Crystal record: Cs4SnPCl3 (P-6m2)

Cs4SnPCl3 was modelled from Cs4SnPI3 (P-6m2; itself a randomly generated crystal) by replacing I by Cl.

GPAW relaxed the cell in PBE, with GPAW's PBE PAW data sets, plane waves to 550 eV, Gaussian smearing of 0.1 eV. A copy was also relaxed with the machine-learned potential PET-MAD-S 1.6.

Computing times, on virtual CPUs of a shared server
Method | k-points | One run
PBE (GPAW) | 3×3×6 | 2.5 min on 2 CPUs
PET-MAD-S 1.6 | n/a | under 1 s on 1 CPU
One run is the wall time to compute the 9-atom cell from scratch, at fixed geometry with those k-points, plus any analysis of its bands, orbitals and charges, which differs between methods.

A machine-learned potential finds that this structure, once disturbed, distorts and gains at least 59 meV per atom. The density of states is a broadened average over interpolated bands, and can be 20% or more from the value at the Fermi level itself. The orbitals' densities at the program's own Fermi level add up to more than the PBE density of states. Two such values in three are over 10% too low, and some by half. The formation energy's elemental references include orthorhombic P.

The crystal is hexagonal, P-6m2 (No. 187), with a = 10.215 Å, c = 4.809 Å. Its sites are P 1b (0, 0, 1/2); Sn 1a (0, 0, 0); Cl 3j (0.0072, 0.5036, 0); Cs 3k (0.1963, 0.3927, 1/2), 1f (2/3, 1/3, 1/2).

Formation energy (eV/atom): PBE gives −1.231, PET-MAD-S 1.6 gives −1.369
Volume per atom (Å³): PBE gives 48.28, PET-MAD-S 1.6 gives 46.57
Density of states at E_F (states/eV per atom): PBE gives 0.20

It has no band gap in PBE, and the states at the Fermi level are mainly Sn p.

At 0 K, PET-MAD-S 1.6 finds it unstable, with imaginary vibration at the zone centre (down to 67i cm⁻¹).